Relaxed structures from a DFT study of the etch step (*N)SiF3 + H2O(g) → *NH + SiF3(OH)(g) (H2O breaking the last Si-N back bond; once the site has reacted with 2 HF) on β-Si3N4(0001) with 6.0 OH and 6.0 NH per nm²

They can include metastable forms, forms that only their symmetry keeps from distorting, and reference structures, such as a clean host or a free molecule. Many lattices were held, and may come from another functional. Learned potentials proposed many of the starting structures, and made any amorphous part.

A slab (3 F, 39 H, 60 N, 9 O and 45 Si atoms), relaxed in r2SCAN+rVV10 with the first 60 atoms held:
156
Lattice="13.1581 0 0 -6.5791 11.3953 0 0 0 25" pbc="T T F"
H 10.907 0.976 6
H 6.859 1.361 6
H 1.971 1.461 6
H 4.328 4.775 6
H 0.28 5.159 6
H 8.55 5.26 6
H -2.251 8.573 6
H 6.859 8.958 6
H 1.971 9.058 6
H 4.546 1.866 6.36
H -0.657 2.727 6.36
H 9.269 3.005 6.359
H -2.033 5.664 6.36
H 5.922 6.525 6.36
H 2.689 6.803 6.359
H 4.546 9.463 6.36
H -0.657 10.323 6.36
H -3.89 10.602 6.359
N 8.772 0 7.197
Si 10.487 0.212 7.197
Si 7.731 1.379 7.197
Si 1.52 2.207 7.197
N -0.203 2.392 7.197
N 4.609 2.426 7.197
N 8.752 2.779 7.197
N 2.193 3.798 7.197
Si 3.908 4.011 7.197
Si 1.152 5.177 7.197
Si 8.099 6.006 7.197
N -1.97 6.225 7.197
N 6.376 6.191 7.197
N 2.173 6.577 7.197
N -4.386 7.597 7.197
Si -2.672 7.809 7.197
Si 7.731 8.975 7.197
Si 1.52 9.804 7.197
N -0.203 9.989 7.197
N 4.609 10.023 7.197
N -4.406 10.375 7.197
N 4.386 0 8.649
N 10.985 1.02 8.649
N 1.97 1.372 8.649
N 6.783 1.406 8.649
Si 5.059 1.591 8.649
Si -1.152 2.42 8.649
Si 9.251 3.586 8.649
N -2.193 3.799 8.649
N 4.406 4.818 8.649
N 0.203 5.205 8.649
N 8.549 5.171 8.649
Si -1.52 5.389 8.649
Si 5.427 6.218 8.649
Si 2.672 7.384 8.649
N 4.386 7.597 8.649
N -2.173 8.617 8.649
N 1.97 8.969 8.649
N 6.782 9.003 8.649
Si 5.059 9.188 8.649
Si -1.152 10.017 8.649
Si -3.908 11.183 8.649
N 8.77 0.005 10.107
Si 10.489 0.198 10.095
Si 7.741 1.396 10.096
Si 1.503 2.213 10.095
N -0.222 2.401 10.1
N 4.633 2.423 10.092
N 8.766 2.796 10.102
Si 3.919 3.997 10.105
Si 1.162 5.19 10.107
Si 8.085 6.004 10.098
N -1.943 6.208 10.107
N 6.355 6.183 10.1
N 2.181 6.595 10.099
N -4.381 7.588 10.116
Si -2.66 7.794 10.104
Si 7.741 8.978 10.096
Si 1.502 9.815 10.091
N -0.22 9.988 10.098
N 4.614 10.007 10.096
N -4.388 10.372 10.096
N 2.198 3.803 10.17
N 10.988 0.988 11.543
N 2.026 1.353 11.461
N 6.801 1.435 11.546
Si 5.081 1.575 11.543
N 8.525 5.177 11.549
Si 2.666 7.43 11.545
N 1.947 8.99 11.54
N 6.799 8.996 11.543
Si -1.174 2.397 11.562
Si 9.245 3.606 11.568
N 4.394 4.809 11.569
N 0.242 5.2 11.58
Si -1.496 5.381 11.574
Si 5.413 6.222 11.56
N -2.161 8.589 11.555
Si 5.086 9.193 11.559
Si -1.156 9.992 11.569
Si -3.89 11.178 11.556
N -2.19 3.799 11.662
N 4.384 7.608 11.652
N -2.169 11.384 11.65
H 2.294 1.986 12.21
N 4.509 2.438 12.914
N -4.443 10.372 12.941
Si 10.461 0.226 13.022
Si 7.726 1.363 13.014
N -0.295 2.345 13.026
N 8.749 2.742 12.976
Si 8.128 6.037 13.008
N -2.022 6.243 12.97
N 6.424 6.245 12.955
N 2.181 6.575 12.951
Si -2.686 7.84 13.037
Si 7.743 8.989 13.013
Si 1.536 9.82 13.012
N -0.164 9.996 12.974
N 4.569 10.043 12.968
N 8.762 0.002 13.122
H 0.536 1.776 13.096
Si 3.962 4.046 13.06
Si 1.161 5.214 13.053
N -4.385 7.617 13.141
H 4.175 1.817 13.645
H 9.525 2.622 13.634
H -0.254 3.164 13.616
N 2.271 3.958 13.567
H -2.51 5.624 13.62
H 2.948 6.519 13.621
H 6.119 6.961 13.617
H 4.098 9.419 13.626
H -0.492 10.683 13.654
H -4.144 10.738 13.847
H 11.738 1.564 14.131
H 8.47 4.244 14.22
H 5.492 5.176 14.172
H -0.645 5.77 14.19
H 6.012 9.59 14.189
O 10.888 1.094 14.326
O 6.754 1.303 14.326
O 4.589 4.843 14.338
O 0.136 5.196 14.323
O 8.636 5.199 14.313
H 1.841 8.079 14.326
H -1.292 8.946 14.319
O 2.083 9.017 14.326
O 6.762 8.978 14.328
H 6.095 2.006 14.383
O -2.208 8.637 14.366
Si 2.15 3.523 15.215
F 3.315 2.498 15.538
F 0.84 2.711 15.573
O -4.759 11.197 15.733
H -5.34 10.426 15.772
H 1.299 0.53 16.089
F 2.258 4.699 16.244

A slab (3 F, 39 H, 60 N, 9 O and 45 Si atoms), relaxed in r2SCAN+rVV10 with the first 60 atoms held:
156
Lattice="13.1581 0 0 -6.5791 11.3953 0 0 0 25" pbc="T T F"
H 10.907 0.976 6
H 6.859 1.361 6
H 1.971 1.461 6
H 4.328 4.775 6
H 0.28 5.159 6
H 8.55 5.26 6
H -2.251 8.573 6
H 6.859 8.958 6
H 1.971 9.058 6
H 4.546 1.866 6.36
H -0.657 2.727 6.36
H 9.269 3.005 6.359
H -2.033 5.664 6.36
H 5.922 6.525 6.36
H 2.689 6.803 6.359
H 4.546 9.463 6.36
H -0.657 10.323 6.36
H -3.89 10.602 6.359
N 8.772 0 7.197
Si 10.487 0.212 7.197
Si 7.731 1.379 7.197
Si 1.52 2.207 7.197
N -0.203 2.392 7.197
N 4.609 2.426 7.197
N 8.752 2.779 7.197
N 2.193 3.798 7.197
Si 3.908 4.011 7.197
Si 1.152 5.177 7.197
Si 8.099 6.006 7.197
N -1.97 6.225 7.197
N 6.376 6.191 7.197
N 2.173 6.577 7.197
N -4.386 7.597 7.197
Si -2.672 7.809 7.197
Si 7.731 8.975 7.197
Si 1.52 9.804 7.197
N -0.203 9.989 7.197
N 4.609 10.023 7.197
N -4.406 10.375 7.197
N 4.386 0 8.649
N 10.985 1.02 8.649
N 1.97 1.372 8.649
N 6.783 1.406 8.649
Si 5.059 1.591 8.649
Si -1.152 2.42 8.649
Si 9.251 3.586 8.649
N -2.193 3.799 8.649
N 4.406 4.818 8.649
N 0.203 5.205 8.649
N 8.549 5.171 8.649
Si -1.52 5.389 8.649
Si 5.427 6.218 8.649
Si 2.672 7.384 8.649
N 4.386 7.597 8.649
N -2.173 8.617 8.649
N 1.97 8.969 8.649
N 6.782 9.003 8.649
Si 5.059 9.188 8.649
Si -1.152 10.017 8.649
Si -3.908 11.183 8.649
N 8.77 0.004 10.112
Si 10.49 0.2 10.095
Si 7.736 1.393 10.104
Si 1.5 2.213 10.096
N -0.223 2.401 10.092
N 4.635 2.423 10.092
N 8.759 2.796 10.101
Si 3.916 3.998 10.111
Si 1.161 5.192 10.11
Si 8.082 6.004 10.098
N -1.947 6.208 10.105
N 6.354 6.183 10.102
N 2.184 6.594 10.096
N 8.774 7.589 10.122
Si -2.663 7.79 10.098
Si 7.744 8.982 10.097
Si 1.509 9.813 10.089
N -0.215 9.984 10.094
N 4.62 10.011 10.099
N -4.379 10.367 10.093
N 2.194 3.803 10.17
N 10.982 1.001 11.547
N 2.012 1.339 11.452
Si 5.07 1.581 11.55
N 8.531 5.183 11.55
Si 2.673 7.419 11.545
N 1.956 8.987 11.536
Si -3.889 11.181 11.549
N 6.796 1.42 11.563
Si -1.157 2.407 11.561
Si 9.249 3.61 11.56
N 4.383 4.811 11.576
N 0.24 5.221 11.579
Si -1.491 5.377 11.569
Si 5.411 6.212 11.565
N -2.159 8.584 11.552
N 6.811 9.02 11.552
Si 5.094 9.193 11.562
Si -1.156 9.99 11.552
N -2.168 11.376 11.646
N -2.189 3.8 11.654
N 4.392 7.61 11.655
H 2.162 1.949 12.251
N -0.172 2.445 12.937
N 4.488 2.435 12.898
N 6.433 6.246 12.945
N 2.184 6.566 12.948
Si 10.462 0.228 12.997
Si 7.717 1.383 13.033
N 8.764 2.742 12.967
Si 8.127 6.036 13.01
N -2.028 6.235 12.967
Si -2.687 7.823 13.018
Si 7.742 8.987 13.026
Si 1.55 9.818 13
N -0.155 9.977 12.959
N 4.57 10.052 12.966
N -4.428 10.371 12.957
N 8.762 0.006 13.127
H 0.352 1.605 13.146
Si 3.963 4.035 13.074
Si 1.147 5.196 13.064
N -4.377 7.619 13.167
H 9.548 2.657 13.614
N 2.278 3.975 13.586
H -2.51 5.61 13.616
H 2.961 6.481 13.603
H 6.098 6.912 13.641
H 4.112 9.421 13.625
H 4.316 1.835 13.698
H -0.529 10.621 13.651
H -0.645 2.739 13.781
H -3.859 10.584 13.77
H 8.43 4.241 14.219
H -0.638 5.812 14.196
H -1.176 8.836 14.172
O 10.938 1.108 14.31
H 5.53 5.042 14.266
O 8.627 5.19 14.316
H 1.891 8.052 14.251
O -2.119 8.636 14.334
O 6.763 8.942 14.334
O 2.073 9.005 14.32
H 6.052 9.6 14.26
O 6.849 1.526 14.395
O 4.589 4.825 14.36
O 0.153 5.264 14.353
H 6.13 0.944 14.682
H 10.48 0.864 15.122
H -2.215 10.382 15.118
O -2.055 11.343 15.055
Si 2.077 3.479 15.199
F 3.205 2.4 15.534
F 0.745 2.706 15.538
H 4.089 0.365 15.807
F 2.234 4.605 16.283

A slab (3 F, 39 H, 60 N, 9 O and 45 Si atoms), relaxed in r2SCAN+rVV10 with the first 60 atoms held:
156
Lattice="13.1581 0 0 -6.5791 11.3953 0 0 0 25" pbc="T T F"
H 10.907 0.976 6
H 6.859 1.361 6
H 1.971 1.461 6
H 4.328 4.775 6
H 0.28 5.159 6
H 8.55 5.26 6
H -2.251 8.573 6
H 6.859 8.958 6
H 1.971 9.058 6
H 4.546 1.866 6.36
H -0.657 2.727 6.36
H 9.269 3.005 6.359
H -2.033 5.664 6.36
H 5.922 6.525 6.36
H 2.689 6.803 6.359
H 4.546 9.463 6.36
H -0.657 10.323 6.36
H -3.89 10.602 6.359
N 8.772 0 7.197
Si 10.487 0.212 7.197
Si 7.731 1.379 7.197
Si 1.52 2.207 7.197
N -0.203 2.392 7.197
N 4.609 2.426 7.197
N 8.752 2.779 7.197
N 2.193 3.798 7.197
Si 3.908 4.011 7.197
Si 1.152 5.177 7.197
Si 8.099 6.006 7.197
N -1.97 6.225 7.197
N 6.376 6.191 7.197
N 2.173 6.577 7.197
N -4.386 7.597 7.197
Si -2.672 7.809 7.197
Si 7.731 8.975 7.197
Si 1.52 9.804 7.197
N -0.203 9.989 7.197
N 4.609 10.023 7.197
N -4.406 10.375 7.197
N 4.386 0 8.649
N 10.985 1.02 8.649
N 1.97 1.372 8.649
N 6.783 1.406 8.649
Si 5.059 1.591 8.649
Si -1.152 2.42 8.649
Si 9.251 3.586 8.649
N -2.193 3.799 8.649
N 4.406 4.818 8.649
N 0.203 5.205 8.649
N 8.549 5.171 8.649
Si -1.52 5.389 8.649
Si 5.427 6.218 8.649
Si 2.672 7.384 8.649
N 4.386 7.597 8.649
N -2.173 8.617 8.649
N 1.97 8.969 8.649
N 6.782 9.003 8.649
Si 5.059 9.188 8.649
Si -1.152 10.017 8.649
Si -3.908 11.183 8.649
N 8.77 0.005 10.106
Si 10.489 0.197 10.094
Si 7.741 1.395 10.096
Si 1.502 2.213 10.095
N -0.222 2.401 10.1
N 4.633 2.422 10.092
N 8.766 2.796 10.101
Si 3.919 3.997 10.105
Si 1.162 5.19 10.107
Si 8.085 6.004 10.098
N -1.943 6.208 10.107
N 6.355 6.184 10.1
N 2.181 6.595 10.099
N -4.381 7.588 10.116
Si -2.66 7.794 10.104
Si 7.742 8.978 10.096
Si 1.502 9.815 10.091
N -0.22 9.988 10.098
N 4.615 10.007 10.097
N -4.388 10.373 10.096
N 2.198 3.803 10.171
N 10.986 0.989 11.542
N 2.025 1.353 11.461
N 6.8 1.435 11.546
Si 5.08 1.575 11.543
N 8.525 5.177 11.549
Si 2.667 7.43 11.546
N 1.945 8.99 11.541
N 6.8 8.997 11.543
Si -1.175 2.398 11.561
Si 9.245 3.606 11.567
N 4.394 4.81 11.569
N 0.242 5.199 11.581
Si -1.495 5.381 11.574
Si 5.413 6.222 11.56
N -2.16 8.589 11.555
Si 5.087 9.194 11.561
Si -1.156 9.991 11.569
Si -3.89 11.178 11.557
N -2.19 3.799 11.662
N 4.385 7.609 11.652
N -2.17 11.384 11.652
H 2.284 1.985 12.214
N 4.51 2.438 12.915
N -4.444 10.372 12.943
Si 10.46 0.227 13.021
Si 7.725 1.363 13.014
N -0.297 2.345 13.024
N 8.749 2.742 12.976
Si 8.128 6.036 13.007
N -2.02 6.242 12.97
N 6.424 6.245 12.955
N 2.182 6.574 12.952
Si -2.685 7.838 13.036
Si 7.744 8.987 13.012
Si 1.536 9.82 13.013
N -0.164 9.996 12.975
N 4.569 10.046 12.967
N 8.761 0.003 13.122
H 0.53 1.771 13.095
Si 3.963 4.046 13.06
Si 1.162 5.213 13.053
N -4.383 7.615 13.14
H 4.172 1.817 13.644
H 9.524 2.623 13.633
H -0.252 3.163 13.615
N 2.272 3.956 13.566
H -2.51 5.623 13.619
H 2.948 6.518 13.622
H 6.121 6.964 13.615
H 4.111 9.421 13.632
H -0.492 10.686 13.653
H -4.11 10.711 13.848
H 11.734 1.565 14.135
H 8.469 4.242 14.218
H 5.491 5.181 14.17
H -0.644 5.764 14.192
H 6.038 9.597 14.229
O 10.885 1.094 14.328
O 6.754 1.305 14.326
O 4.588 4.846 14.337
O 0.137 5.19 14.324
O 8.635 5.197 14.312
H 1.839 8.079 14.326
H -1.295 8.951 14.317
O 2.082 9.016 14.327
O 6.773 8.965 14.334
H 6.088 2.004 14.375
O -2.21 8.636 14.366
Si 2.151 3.516 15.212
F 3.327 2.504 15.538
F 0.852 2.683 15.565
O -4.561 11.148 15.766
H -5.106 10.357 15.865
H 1.461 0.478 16.07
F 2.243 4.69 16.246

A slab (38 H, 60 N, 8 O and 44 Si atoms), relaxed in r2SCAN+rVV10 with the first 60 atoms held:
150
Lattice="13.1581 0 0 -6.5791 11.3953 0 0 0 25" pbc="T T F"
H 10.907 0.976 6
H 6.859 1.361 6
H 1.971 1.461 6
H 4.328 4.775 6
H 0.28 5.159 6
H 8.55 5.26 6
H -2.251 8.573 6
H 6.859 8.958 6
H 1.971 9.058 6
H 4.546 1.866 6.36
H -0.657 2.727 6.36
H 9.269 3.005 6.359
H -2.033 5.664 6.36
H 5.922 6.525 6.36
H 2.689 6.803 6.359
H 4.546 9.463 6.36
H -0.657 10.323 6.36
H -3.89 10.602 6.359
N 8.772 0 7.197
Si 10.487 0.212 7.197
Si 7.731 1.379 7.197
Si 1.52 2.207 7.197
N -0.203 2.392 7.197
N 4.609 2.426 7.197
N 8.752 2.779 7.197
N 2.193 3.798 7.197
Si 3.908 4.011 7.197
Si 1.152 5.177 7.197
Si 8.099 6.006 7.197
N -1.97 6.225 7.197
N 6.376 6.191 7.197
N 2.173 6.577 7.197
N -4.386 7.597 7.197
Si -2.672 7.809 7.197
Si 7.731 8.975 7.197
Si 1.52 9.804 7.197
N -0.203 9.989 7.197
N 4.609 10.023 7.197
N -4.406 10.375 7.197
N 4.386 0 8.649
N 10.985 1.02 8.649
N 1.97 1.372 8.649
N 6.783 1.406 8.649
Si 5.059 1.591 8.649
Si -1.152 2.42 8.649
Si 9.251 3.586 8.649
N -2.193 3.799 8.649
N 4.406 4.818 8.649
N 0.203 5.205 8.649
N 8.549 5.171 8.649
Si -1.52 5.389 8.649
Si 5.427 6.218 8.649
Si 2.672 7.384 8.649
N 4.386 7.597 8.649
N -2.173 8.617 8.649
N 1.97 8.969 8.649
N 6.782 9.003 8.649
Si 5.059 9.188 8.649
Si -1.152 10.017 8.649
Si -3.908 11.183 8.649
N 8.769 0.004 10.122
Si 10.489 0.201 10.097
Si 7.74 1.398 10.096
Si 1.506 2.216 10.086
N -0.219 2.398 10.097
N 4.631 2.416 10.098
N 8.77 2.795 10.103
N 2.2 3.802 10.146
Si 3.92 3.999 10.108
Si 1.16 5.186 10.111
Si 8.086 6.003 10.1
N -1.958 6.209 10.103
N 6.359 6.193 10.096
N 2.185 6.591 10.101
N 8.771 7.589 10.117
Si -2.668 7.795 10.097
Si 7.742 8.978 10.095
Si 1.505 9.81 10.094
N -0.218 9.989 10.098
N 4.613 10.009 10.098
N -4.383 10.365 10.089
N 2.022 1.325 11.432
N 6.797 1.435 11.549
N -2.19 8.611 11.539
N 1.95 8.98 11.544
N 6.802 9.031 11.547
Si -3.889 11.163 11.55
N 10.984 1 11.554
Si 5.074 1.574 11.552
Si -1.148 2.406 11.567
Si 9.261 3.613 11.564
N 4.429 4.793 11.568
N 0.228 5.211 11.573
N 8.532 5.177 11.551
Si -1.497 5.394 11.576
Si 5.426 6.212 11.561
Si 2.669 7.41 11.556
Si 5.086 9.188 11.558
Si -1.159 9.987 11.562
N -2.175 3.796 11.669
N 4.389 7.601 11.659
N -2.171 11.38 11.672
H 2.212 1.949 12.204
N -2.006 6.286 12.928
Si 10.458 0.22 12.998
Si 7.728 1.365 13.007
N -0.149 2.356 12.966
N 4.529 2.422 12.958
N 8.758 2.736 12.963
Si 1.138 5.188 13.044
Si 8.146 6.033 13.02
N 6.436 6.248 12.951
N 2.178 6.56 12.973
Si -2.688 7.834 13.018
Si 7.734 8.983 13.021
Si 1.534 9.808 13.01
N -0.162 9.994 12.967
N 4.563 10.045 12.966
N -4.432 10.375 12.972
H 0.269 1.441 13.107
Si 3.945 4.037 13.059
N -4.386 7.624 13.146
N 2.181 11.394 13.148
N 2.265 3.941 13.338
H 1.809 3.062 13.55
H 4.094 1.783 13.617
H 9.526 2.676 13.63
H 2.969 6.445 13.608
H 6.137 6.972 13.606
H 4.093 9.414 13.617
H -0.488 10.689 13.639
H -3.743 10.385 13.722
H -0.688 2.579 13.796
H -1.929 5.778 13.802
H 5.438 5.214 14.148
H 6.033 1.988 14.242
H 8.401 4.243 14.235
H 1.895 8.032 14.211
H 6.022 9.575 14.236
O 10.934 1.089 14.325
O 6.756 1.342 14.323
O 4.544 4.863 14.333
O 0.093 5.201 14.318
O 8.587 5.19 14.341
O -2.227 8.683 14.335
H -1.291 8.931 14.284
O 6.74 8.926 14.319
O 2.07 8.986 14.318
H 10.436 0.85 15.115
H 0.498 4.858 15.12

A slab (38 H, 60 N, 8 O and 44 Si atoms), relaxed in r2SCAN+rVV10 with the first 60 atoms held:
150
Lattice="13.1581 0 0 -6.5791 11.3953 0 0 0 25" pbc="T T F"
H 10.907 0.976 6
H 6.859 1.361 6
H 1.971 1.461 6
H 4.328 4.775 6
H 0.28 5.159 6
H 8.55 5.26 6
H -2.251 8.573 6
H 6.859 8.958 6
H 1.971 9.058 6
H 4.546 1.866 6.36
H -0.657 2.727 6.36
H 9.269 3.005 6.359
H -2.033 5.664 6.36
H 5.922 6.525 6.36
H 2.689 6.803 6.359
H 4.546 9.463 6.36
H -0.657 10.323 6.36
H -3.89 10.602 6.359
N 8.772 0 7.197
Si 10.487 0.212 7.197
Si 7.731 1.379 7.197
Si 1.52 2.207 7.197
N -0.203 2.392 7.197
N 4.609 2.426 7.197
N 8.752 2.779 7.197
N 2.193 3.798 7.197
Si 3.908 4.011 7.197
Si 1.152 5.177 7.197
Si 8.099 6.006 7.197
N -1.97 6.225 7.197
N 6.376 6.191 7.197
N 2.173 6.577 7.197
N -4.386 7.597 7.197
Si -2.672 7.809 7.197
Si 7.731 8.975 7.197
Si 1.52 9.804 7.197
N -0.203 9.989 7.197
N 4.609 10.023 7.197
N -4.406 10.375 7.197
N 4.386 0 8.649
N 10.985 1.02 8.649
N 1.97 1.372 8.649
N 6.783 1.406 8.649
Si 5.059 1.591 8.649
Si -1.152 2.42 8.649
Si 9.251 3.586 8.649
N -2.193 3.799 8.649
N 4.406 4.818 8.649
N 0.203 5.205 8.649
N 8.549 5.171 8.649
Si -1.52 5.389 8.649
Si 5.427 6.218 8.649
Si 2.672 7.384 8.649
N 4.386 7.597 8.649
N -2.173 8.617 8.649
N 1.97 8.969 8.649
N 6.782 9.003 8.649
Si 5.059 9.188 8.649
Si -1.152 10.017 8.649
Si -3.908 11.183 8.649
N 8.77 0.004 10.12
Si 10.49 0.201 10.097
Si 7.738 1.396 10.096
Si 1.502 2.217 10.088
N -0.225 2.401 10.1
N 4.627 2.415 10.097
N 8.768 2.793 10.1
N 2.195 3.804 10.143
Si 3.915 3.998 10.109
Si 1.159 5.191 10.111
Si 8.084 6.005 10.096
N -1.961 6.205 10.102
N 6.359 6.193 10.097
N 2.187 6.591 10.099
N 8.774 7.59 10.12
Si -2.664 7.791 10.098
Si 7.744 8.98 10.095
Si 1.506 9.809 10.093
N -0.217 9.99 10.098
N 4.616 10.01 10.099
N -4.377 10.364 10.091
N 2.009 1.328 11.439
N 6.795 1.435 11.548
N 8.527 5.176 11.548
N -2.159 8.587 11.549
N 1.951 8.979 11.543
N 6.806 9.029 11.548
N 10.984 0.999 11.555
Si 5.068 1.574 11.552
Si -1.152 2.406 11.573
Si 9.255 3.609 11.559
N 4.424 4.79 11.569
N 0.226 5.233 11.569
Si -1.494 5.387 11.57
Si 5.418 6.209 11.561
Si 2.67 7.409 11.555
Si 5.088 9.187 11.558
Si -1.154 9.987 11.563
Si -3.894 11.171 11.553
N -2.183 3.799 11.67
N 4.392 7.602 11.654
N -2.173 11.375 11.67
H 2.106 1.947 12.234
Si 10.46 0.217 13
Si 7.726 1.363 13.006
N -0.168 2.381 12.973
N 4.526 2.417 12.96
N 8.762 2.733 12.964
Si 8.128 6.035 13.007
N -2.029 6.246 12.965
N 6.428 6.247 12.954
N 2.184 6.557 12.963
Si -2.688 7.83 13.022
Si 7.737 8.983 13.022
Si 1.538 9.806 13.01
N -0.161 9.996 12.973
N 4.566 10.043 12.966
N -4.425 10.37 12.972
Si 3.939 4.034 13.063
Si 1.138 5.188 13.059
N -4.384 7.617 13.147
N 2.182 11.392 13.142
H 0.223 1.468 13.183
N 2.26 3.935 13.323
H 4.071 1.777 13.605
H 9.542 2.647 13.614
H -2.49 5.622 13.63
H 2.961 6.456 13.616
H 6.124 6.966 13.613
H 4.097 9.411 13.617
H -0.472 10.71 13.632
H 1.855 3.105 13.733
H -3.743 10.392 13.727
H -0.652 2.716 13.797
H 6.02 1.972 14.231
H 8.446 4.239 14.209
H 5.45 5.181 14.167
H -0.61 5.808 14.213
H 1.9 8.038 14.243
H 6.03 9.575 14.245
O 10.933 1.085 14.325
O 6.753 1.337 14.319
O 4.55 4.846 14.338
O 0.145 5.211 14.348
O 8.632 5.189 14.311
O -2.217 8.681 14.332
O 6.746 8.923 14.321
H -1.295 8.977 14.253
O 2.078 8.993 14.321
H 10.457 0.829 15.123
